Relaxed surfaces of CeNi4Zn (P-6m2)

Miller indices refer to the conventional cell with roughly a = 5.0 Å, c = 3.9 Å. A slab's termination, or an adsorbate's site, needn't be the most stable one. Unless it was free, the lattice is the bulk crystal's, which may come from another functional.

A (10-10) slab (3 Ce, 12 Ni and 3 Zn atoms, net moment 1 μB), relaxed in r2SCAN with the first 6 atoms held:
18
Lattice="3.8972 0 0 0 4.9844 0 0 0 27.0911" pbc="T T F"
Ni 1.949 0 12.128
Ce 0 2.492 12.107
Ni 0 0 13.546
Ni 1.949 1.227 14.254
Ni 1.949 3.757 14.254
Zn 0 2.492 14.984
Ce 0 0 7.731
Ni 1.949 2.492 7.873
Ni 0 2.492 9.199
Ni 1.949 1.253 9.911
Ni 1.949 3.732 9.911
Zn 0 0 10.641
Ni 1.949 2.492 16.414
Ce 0 0 16.485
Ni 0 2.492 17.947
Ni 1.949 1.203 18.416
Ni 1.949 3.782 18.416
Zn 0 0 19.373

A (10-11) slab (8 Ce, 32 Ni and 8 Zn atoms, net moment 0.2 μB), relaxed in r2SCAN with the first 16 atoms held:
48
Lattice="6.3271 0 0 2.4004 9.163 0 0 0 26.1937" pbc="T T F"
Ni 2.838 3.927 11.654
Ni 7.201 8.509 11.654
Ni 0.641 0.275 12.151
Ni 5.005 4.856 12.151
Zn 2.838 1.216 12.618
Zn 7.201 5.797 12.618
Ni 5.034 0.781 13.575
Ce 0.874 3.086 13.583
Ni 4.038 3.106 13.575
Ni 3.071 5.363 13.575
Ni 2.074 7.688 13.575
Ce 5.238 7.668 13.583
Ni 0.874 0.375 14.547
Ni 5.238 4.956 14.547
Ni 3.041 1.303 15.043
Ni 7.405 5.885 15.043
Ce 2.601 1.131 7.845
Ce 6.97 5.679 7.849
Ni 5.408 1.006 7.953
Ni 4.466 3.228 7.953
Ni 3.453 5.589 7.953
Ni 2.494 7.803 7.953
Ni 6.661 2.847 8.795
Ni 4.691 7.44 8.799
Ni 2.538 3.799 9.226
Ni 6.904 8.381 9.229
Zn 0.474 0.202 9.702
Zn 4.829 4.783 9.71
Ni 1.647 2.079 10.678
Ce 4.823 2.064 10.72
Ni 7.003 4.34 10.676
Ce 2.856 6.651 10.719
Ni 6.01 6.66 10.676
Ni 5.043 8.923 10.678
Zn 5.23 2.214 15.559
Zn 3.243 6.838 15.558
Ni 1.169 1.855 16.446
Ni 6.508 4.141 16.44
Ni 5.513 6.429 16.438
Ni 4.539 8.725 16.442
Ce 3.126 4.051 16.705
Ce 7.44 8.61 16.794
Ni 3.476 1.458 17.353
Ni 7.809 6.085 17.353
Ni 5.665 2.428 17.92
Ni 3.694 7.006 17.921
Zn 1.261 0.539 18.447
Zn 5.619 5.116 18.444

A (20-21) slab (12 Ce, 48 Ni and 12 Zn atoms, net moment 1.4 μB), relaxed in r2SCAN with the first 26 atoms held:
72
Lattice="9.2518 0 0 -2.6854 9.6004 0 0 0 26.9086" pbc="T T F"
Ce 6.566 1.837 11.566
Ce 5.224 6.637 11.566
Zn 1.941 0.543 12.196
Zn 0.598 5.343 12.196
Ni 3.582 2.315 12.501
Ni 2.921 4.679 12.501
Ni 7.527 4.693 12.529
Ni 2.239 7.115 12.501
Ni 1.578 9.48 12.501
Ni 6.184 9.493 12.529
Ni 5.224 4.049 12.825
Ni 3.881 8.849 12.825
Ce 0.598 2.755 13.454
Ce -0.745 7.555 13.454
Zn 5.224 1.461 14.084
Zn 3.881 6.261 14.084
Ni 2.901 0.811 14.417
Ni 7.547 0.798 14.389
Ni 6.865 3.234 14.389
Ni 1.558 5.612 14.417
Ni 6.204 5.598 14.389
Ni 5.523 8.034 14.389
Ni 0.598 0.167 14.713
Ni -0.745 4.967 14.713
Ce 3.881 3.673 15.342
Ce 2.538 8.474 15.342
Ce 0.64 0.163 8.038
Zn 3.144 3.355 8.134
Zn 1.722 8.365 8.102
Ni 6.037 0.416 8.839
Ni 0.96 2.585 8.836
Ni 3.965 7.553 8.836
Ni -0.537 7.889 8.836
Ni 5.387 2.723 8.863
Ni 4.62 5.234 8.853
Ni 7.72 2.105 9.226
Ni 6.298 6.994 9.244
Ce 1.915 5.721 9.609
Zn 6.757 4.488 9.758
Ce 3.572 0.994 9.86
Zn 5.19 9.208 10.16
Ni -0.384 3.736 10.623
Ni 4.213 3.789 10.648
Ni -1.086 6.208 10.622
Ni 0.232 1.372 10.708
Ni -1.788 8.542 10.711
Ni 2.834 8.533 10.656
Ni 1.891 3.111 11.003
Ni 0.52 7.919 11.017
Zn 8.513 2.402 15.979
Zn 7.201 7.165 15.982
Ni 1.644 1.775 16.203
Ni 6.191 1.759 16.245
Ni 4.892 6.506 16.211
Ni -0.347 8.94 16.192
Ni 0.931 4.155 16.279
Ni 0.283 6.534 16.271
Ni 3.91 1.112 16.54
Ni 2.565 5.874 16.674
Ce 5.561 9.325 17.225
Ce 7.257 4.602 17.546
Ni 5.556 0.216 17.981
Ni 4.906 2.705 17.99
Ni 4.452 5.073 17.983
Ni 3.75 7.517 17.998
Ni 0.381 2.428 18.101
Zn 2.524 3.632 18.056
Ni -1.021 7.734 18.099
Zn 1.386 7.774 18.065
Ni 6.062 6.914 18.246
Ni 7.319 1.941 18.278
Ce 2.28 0.628 18.78

A (21-31) slab (7 Ce, 28 Ni and 7 Zn atoms, net moment 1.4 μB), relaxed in r2SCAN with the first 15 atoms held:
42
Lattice="6.3271 0 0 2.8375 8.8059 0 0 0 26.1111" pbc="T T F"
Ni 6.764 3.309 11.302
Ni 4.597 2.282 11.537
Zn 2.4 1.265 11.803
Ni 2.604 3.64 12.301
Ni 4.038 8.017 12.324
Ce 7.201 8.028 12.305
Ni 2.838 5.985 12.807
Ni 6.997 4.958 13.042
Zn 4.801 3.941 13.308
Ni 3.601 1.887 13.829
Ce 6.764 1.898 13.81
Ni 5.005 6.316 13.806
Ni 5.238 8.661 14.312
Ni 3.071 7.634 14.547
Zn 7.201 6.617 14.813
Ce 6.429 0.354 7.951
Ni 5.637 8.753 7.995
Zn 6.471 4.714 8.399
Ni 4.614 6.561 8.587
Ni 2.474 5.594 8.663
Ce 2.683 2.902 9.211
Ni 5.663 2.63 9.349
Ni 6.9 7.024 9.257
Ni 4.37 0.6 9.713
Ni 5.018 8.378 10.138
Zn 2.805 7.367 10.26
Ni 6.516 0.938 10.821
Ni 7.906 5.331 10.818
Ce 4.941 5.419 10.861
Ni 4.559 0.186 15.318
Ni 5.983 4.57 15.258
Ce 2.866 4.526 15.367
Ni 4.835 2.477 15.909
Ni 2.573 1.509 15.988
Zn 0.244 0.743 16.597
Ni 7.144 3.065 16.683
Ni 8.546 7.304 16.717
Ce 5.185 7.32 16.915
Ni 7.135 5.459 17.127
Ni 5.109 4.289 17.404
Ni 3.072 5.377 17.748
Zn 3.092 2.913 17.838

A (30-31) slab (8 Ce, 32 Ni and 8 Zn atoms, net moment 1 μB), relaxed in r2SCAN with the first 18 atoms held:
48
Lattice="4.9844 0 0 2.4922 12.4629 0 0 0 25.6834" pbc="T T F"
Zn 4.984 2.659 11.144
Ni 1.265 4.74 11.134
Ni 3.72 4.74 11.134
Ni 2.492 6.813 11.144
Ce 4.984 10.968 11.144
Ni 4.984 0.325 11.839
Ce 2.492 2.161 12.494
Zn 4.984 6.315 12.494
Ni 3.72 8.396 12.484
Ni 6.249 8.396 12.484
Ni 2.492 10.469 12.494
Ni 4.984 3.981 13.189
Ni 4.984 1.662 13.844
Ce 2.492 5.817 13.844
Zn 4.984 9.971 13.844
Ni 3.72 12.052 13.834
Ni 6.249 12.052 13.834
Ni 4.984 7.637 14.539
Ni 2.495 1.628 8.006
Zn 2.492 7.571 8.089
Ce 4.985 3.727 8.439
Ni 3.776 9.614 8.598
Ni 6.195 9.615 8.598
Ni 4.985 11.725 8.754
Ni 2.492 5.457 9.18
Zn 2.493 11.569 9.273
Ni 2.493 3.154 9.788
Ce 4.984 7.434 9.802
Ni 1.265 1.064 9.876
Ni 3.723 1.064 9.873
Ni 2.493 9.132 10.51
Zn 2.489 1.18 15.219
Ni 1.226 3.267 15.183
Ni 3.751 3.267 15.171
Ce 2.492 9.346 15.212
Ni 4.978 5.313 15.292
Ni 4.983 11.293 15.81
Ni 3.724 6.99 16.472
Ni 6.239 6.986 16.472
Ce 4.981 0.282 16.576
Zn 2.494 4.945 16.62
Ni 4.986 8.985 16.618
Ni 2.503 2.595 17.167
Ni 2.481 0.329 17.667
Ce 4.98 3.794 17.743
Ni 3.709 10.68 17.708
Ni 6.253 10.685 17.71
Zn 2.486 8.535 17.975
